Relaxed point defects in La2O2Te (I4/mmm)

Each is one defect in a periodic cell, named by the atoms that it adds and removes. Nearby atoms may have rearranged, and its site needn't be the most stable one. Unless it was free, the lattice is the bulk crystal's, which may come from another functional.

Sb in place of one Te atom (La24O24SbTe11, charge +1), loosely relaxed in r2SCAN:
60
Lattice="8.2621 -8.2621 0 10.3276 2.0655 -6.5795 10.3276 2.0655 6.5795" pbc="T T T"
La 16.567 -4.095 -4.456
La 12.358 -0.052 -4.395
O 16.548 -6.183 -3.292
O 14.488 -4.108 -3.304
O 16.531 -2.054 -3.252
O 6.183 -0.001 -3.27
O 14.453 -0.015 -3.261
O 18.593 -4.103 -3.218
O 22.753 -4.115 -3.247
O 12.389 -2.106 -3.233
O 20.665 -2.025 -3.236
O 10.302 -0.027 -3.211
O 12.393 2.063 -3.218
La 10.315 -6.149 -2.205
La 18.603 2.048 -2.152
La 14.481 -6.161 -2.14
La 18.592 -6.189 -2.067
La 6.188 -2.099 -2.137
La 10.31 -2.101 -2.066
La 14.465 -2.073 -2.057
La 22.748 -2.034 -2.091
La 14.465 2.057 -2.089
La 18.596 -2.036 -2.046
Te 12.444 -4.206 -0.003
Te 4.135 -4.09 -0.01
Te 8.268 -4.111 -0.005
Te 16.581 -4.124 -0.004
Te 20.799 -4.128 -0.013
Te 25.145 -4.109 -0.008
Sb 0.386 -0.006 -0.006
Te 3.449 -0.014 -0.01
Te 7.983 0.009 -0.005
Te 12.301 -0.034 0.001
Te 16.478 0.034 -0.003
Te 20.639 0.006 -0.005
La 14.466 -2.076 2.04
La 18.598 -2.04 2.034
La 14.478 -6.161 2.127
La 6.188 -2.1 2.123
La 10.313 -2.106 2.057
La 22.742 -2.035 2.079
La 18.603 2.047 2.14
La 10.327 2.062 2.053
La 14.464 2.058 2.081
La 10.317 -6.151 2.193
O 18.597 -4.104 3.199
O 22.754 -4.114 3.238
O 12.396 -2.108 3.223
O 16.532 -2.053 3.235
O 20.664 -2.024 3.229
O 10.304 -0.031 3.201
O 12.39 2.061 3.205
O 16.546 -6.186 3.278
O 14.494 -4.107 3.291
O 8.25 -2.085 3.271
O 6.185 -0.002 3.257
O 14.453 -0.014 3.25
O 18.576 -0.018 3.294
La 16.574 -4.086 4.439
La 12.355 -0.049 4.387

Sb in place of one Te atom (La24O24SbTe11, charge +3), relaxed in r2SCAN:
60
Lattice="8.2621 -8.2621 0 10.3276 2.0655 -6.5795 10.3276 2.0655 6.5795" pbc="T T T"
La 16.523 -4.126 -4.419
La 20.667 -4.097 -4.324
La 8.228 -0.013 -4.325
La 12.414 -0.024 -4.219
O 16.521 -2.081 -3.252
O 16.523 -6.189 -3.226
O 14.479 -4.121 -3.25
O 18.584 -4.124 -3.215
O 22.771 -4.107 -3.238
O 8.238 -2.114 -3.246
O 12.401 -2.109 -3.175
O 20.668 -2.016 -3.211
O 6.147 -0.011 -3.206
O 14.503 -0.012 -3.176
O 10.299 -0.024 -3.123
O 12.42 2.093 -3.133
La 14.459 -6.166 -2.081
La 6.157 -2.133 -2.13
La 18.563 -2.057 -2.078
La 18.58 -6.184 -2.017
La 10.306 -2.124 -2.04
La 14.489 -2.091 -1.999
La 14.519 2.088 -2.043
Te 8.275 -4.472 0.001
Te 12.399 -4.215 -0.005
Te 16.568 -4.172 -0.007
Te 25.139 -4.155 -0.01
Te 20.788 -3.878 -0.014
Sb 0.31 -0.309 0
Te 8.004 -0.12 0.002
Te 3.293 -0.039 -0.009
Te 12.364 0.027 -0.005
Te 16.608 -0.004 -0.005
Te 20.702 0.829 -0.008
La 18.581 -6.186 2.006
La 10.304 -2.127 2.029
La 14.485 -2.094 1.983
La 14.52 2.087 2.029
La 14.453 -6.17 2.066
La 6.157 -2.137 2.118
La 18.561 -2.061 2.07
La 22.791 -2.024 2.121
O 10.303 -0.025 3.112
O 12.42 2.095 3.121
O 16.52 -6.188 3.208
O 14.478 -4.123 3.234
O 18.587 -4.126 3.205
O 22.776 -4.107 3.227
O 8.239 -2.112 3.235
O 12.403 -2.109 3.165
O 16.517 -2.082 3.238
O 20.667 -2.015 3.201
O 6.147 -0.01 3.194
O 14.504 -0.01 3.159
La 12.419 -0.022 4.208
La 20.673 -4.094 4.312
La 8.229 -0.007 4.312
La 12.467 -4.088 4.449
La 16.523 -4.124 4.401
Te 14.41 -2.022 6.574

Sb in place of one Te atom (La24O24SbTe11, charge +2, atomic moments summing to 0.5 μB), relaxed in r2SCAN:
60
Lattice="8.2621 -8.2621 0 10.3276 2.0655 -6.5795 10.3276 2.0655 6.5795" pbc="T T T"
La 16.55 -4.098 -4.424
La 20.66 -4.087 -4.338
La 12.373 -0.042 -4.342
O 16.54 -6.191 -3.274
O 14.482 -4.109 -3.284
O 6.175 -0.007 -3.258
O 18.591 -4.104 -3.203
O 22.763 -4.109 -3.232
O 12.394 -2.101 -3.218
O 16.531 -2.059 -3.234
O 20.669 -2.02 -3.219
O 10.298 -0.027 -3.199
O 14.463 -0.01 -3.236
O 12.401 2.069 -3.187
La 18.587 2.047 -2.174
La 14.474 -6.163 -2.131
La 18.587 -6.191 -2.054
La 6.184 -2.113 -2.146
La 10.313 -2.109 -2.07
La 22.766 -2.019 -2.093
La 14.482 2.065 -2.068
La 14.468 -2.075 -2.036
La 18.592 -2.034 -2.04
Te 8.285 -4.291 -0.005
Te 12.42 -4.218 -0.008
Te 16.575 -4.159 -0.008
Te 4.146 -4.061 -0.009
Te 20.801 -4.054 -0.011
Te 25.182 -4.11 -0.015
Te 7.977 -0.068 -0.002
Sb 0.358 0.004 -0.002
Te 3.336 0.002 -0.016
Te 12.306 -0.014 -0.003
Te 16.507 0.021 -0.005
Te 20.658 0.184 -0.011
La 18.587 -6.194 2.041
La 14.467 -2.079 2.023
La 18.589 -2.038 2.027
La 14.473 -6.167 2.118
La 6.179 -2.116 2.136
La 10.312 -2.111 2.06
La 22.762 -2.022 2.083
La 14.481 2.061 2.055
La 18.585 2.044 2.161
O 18.595 -4.105 3.191
O 22.764 -4.112 3.219
O 12.398 -2.102 3.209
O 16.531 -2.06 3.223
O 20.668 -2.021 3.209
O 6.177 -0.008 3.247
O 10.303 -0.027 3.189
O 14.468 -0.01 3.225
O 12.401 2.07 3.174
O 16.539 -6.19 3.262
O 14.485 -4.11 3.272
O 8.249 -2.092 3.266
O 18.577 -0.029 3.3
La 20.662 -4.085 4.328
La 12.378 -0.039 4.332
La 16.553 -4.095 4.413
